Relaxed point defects in SnFe3 (Pm-3m)

Each is one defect in a periodic cell, named by the atoms that it adds and removes. Nearby atoms may have rearranged, and its site needn't be the most stable one. Unless it was free, the lattice is the bulk crystal's, which may come from another functional.

One interstitial H atom (Fe6HSn2, net moment 15.5 μB), relaxed in r2SCAN with the lattice free:
9
Lattice="-3.8352 -3.8352 0 0 3.8352 -3.8352 0 -3.8352 -3.8352" pbc="T T T"
Sn -3.782 -3.779 -7.605
Fe -1.864 -1.862 -7.641
Fe -3.746 -5.697 -5.688
Fe -1.864 -3.815 -5.688
Fe -3.817 -1.862 -5.688
H -1.864 -1.862 -5.688
Fe -1.864 0.092 -5.688
Sn -3.782 -3.779 -3.77
Fe -1.864 -1.862 -3.734
